Relaxed point defects in Al2SiS2 (R-3m)

Each is one defect in a periodic cell, named by the atoms that it adds and removes. Nearby atoms may have rearranged, and its site needn't be the most stable one. Unless it was free, the lattice is the bulk crystal's, which may come from another functional.

S in place of one Si atom (Al28S29Si13, charge -2), loosely relaxed in r2SCAN+rVV10:
70
Lattice="-7.3032 -6.3247 0 1.8258 -9.4871 0 -3.6516 -2.1082 18.795" pbc="T T T"
Al -5.458 -9.498 1.242
Al -7.294 -6.349 1.238
Al -3.655 -12.677 1.258
Al -1.824 -9.524 1.268
Al -3.626 -6.371 1.26
Al -0.004 -6.336 1.262
Al -1.833 -3.185 1.277
S -5.477 -11.599 2.236
S -7.287 -8.458 2.244
S 0.011 -8.463 2.248
S -5.463 -5.314 2.243
S -1.848 -11.635 2.277
S -3.642 -8.469 2.283
S -1.828 -5.299 2.287
S -5.26 -13.558 5.119
S -1.79 -1.266 5.145
S -5.278 -7.438 5.516
S -7.108 -10.667 5.747
S -1.675 -7.447 5.661
Al -7.249 -6.305 5.722
S -3.479 -4.261 5.659
S -3.442 -10.543 5.801
Al -3.578 -12.718 6.511
Al -1.612 -3.151 6.538
Al -3.501 -6.371 6.643
Al -7.022 -13.052 6.731
Al -5.342 -9.521 6.666
Al -1.334 -9.51 6.726
S -6.339 -15.257 7.607
Si -3.871 -12.911 8.963
Si -1.673 -2.82 8.995
Si -1.839 -9.534 9.14
Si -5.532 -9.293 9.088
Si -3.729 -6.188 9.057
Si -7.391 -12.702 9.151
Si -1.966 -11.756 9.824
Si -5.533 -11.535 9.875
Si -3.606 -8.332 9.934
Si -7.203 -7.782 9.913
Si -5.894 -5.635 9.872
Si -1.829 -5.04 9.856
Si -7.221 -14.895 10.082
Al -1.908 -11.59 12.245
Al -5.519 -11.561 12.287
Al -7.346 -8.291 12.286
Al -5.608 -5.287 12.283
Al -1.9 -5.176 12.282
Al -7.432 -14.684 12.426
Al -3.695 -8.331 12.357
S -7.348 -10.44 13.226
S -3.693 -10.485 13.276
S -9.248 -7.383 13.324
S -3.779 -4.197 13.27
S -5.544 -13.638 13.359
S -5.541 -7.337 13.412
S -1.927 -7.223 13.417
S -7.293 -12.634 16.486
S -3.641 -12.64 16.479
S -9.127 -9.47 16.473
S -5.469 -9.48 16.482
S -1.827 -9.462 16.474
S -7.304 -6.311 16.49
S -3.655 -6.304 16.499
Al -7.304 -14.747 17.489
Al -9.12 -11.578 17.476
Al -5.468 -11.592 17.497
Al -1.824 -11.573 17.468
Al -7.298 -8.43 17.484
Al -3.656 -8.417 17.491
Al -5.489 -5.254 17.505

S in place of one Si atom (Al28S29Si13, charge -1, atomic moments summing to 0.4 μB), loosely relaxed in r2SCAN+rVV10:
70
Lattice="-7.3032 -6.3247 0 1.8258 -9.4871 0 -3.6516 -2.1082 18.795" pbc="T T T"
Al -7.293 -6.332 1.246
Al -3.658 -12.658 1.261
Al -5.454 -9.481 1.255
Al -1.823 -9.503 1.276
Al -3.628 -6.345 1.27
Al 0.005 -6.324 1.274
Al -1.827 -3.174 1.282
S -5.474 -11.581 2.251
S -1.841 -11.615 2.268
S -7.288 -8.437 2.254
S -3.638 -8.444 2.287
S 0.011 -8.444 2.259
S -5.465 -5.29 2.251
S -1.821 -5.28 2.292
S -5.299 -13.562 5.145
S 0.013 -10.728 5.165
S -5.318 -7.423 5.56
S -7.143 -10.654 5.723
S -1.719 -7.433 5.663
S -3.509 -4.244 5.67
S -3.485 -10.541 5.778
Al -7.281 -6.295 5.784
Al -3.611 -12.71 6.513
Al -1.641 -3.136 6.533
Al -3.53 -6.348 6.648
Al -7.074 -12.988 6.7
Al -5.372 -9.525 6.656
Al -1.394 -9.503 6.7
S -6.412 -15.211 7.651
Si -3.88 -12.916 8.965
Si -1.683 -2.799 8.984
Si -7.417 -12.632 9.11
Si -1.893 -9.569 9.102
Si -5.518 -9.314 9.083
Si -3.721 -6.19 9.071
Si -1.974 -11.768 9.829
Si -5.536 -11.542 9.882
Si -3.61 -8.338 9.941
Si -7.172 -7.84 9.916
Si -5.859 -5.637 9.895
Si -1.841 -4.998 9.874
Si -7.316 -14.832 9.991
Al -1.875 -11.617 12.249
Al -5.485 -11.569 12.293
Al -7.29 -8.333 12.296
Al -5.545 -5.305 12.299
Al -1.858 -5.184 12.291
Al -7.346 -14.732 12.377
Al -3.654 -8.369 12.357
S -7.31 -10.466 13.246
S -5.506 -13.665 13.328
S -3.654 -10.514 13.28
S -9.199 -7.399 13.293
S -1.851 -7.269 13.347
S -3.73 -4.216 13.289
S -5.483 -7.36 13.404
S -3.65 -12.652 16.488
S -7.296 -12.65 16.483
S -9.121 -9.485 16.47
S -5.47 -9.492 16.488
S -1.831 -9.484 16.472
S -7.304 -6.325 16.492
S -3.65 -6.319 16.498
Al -7.313 -14.761 17.484
Al -9.121 -11.589 17.481
Al -5.476 -11.599 17.495
Al -1.821 -11.594 17.47
Al -7.3 -8.438 17.486
Al -3.652 -8.431 17.493
Al -5.481 -5.271 17.499
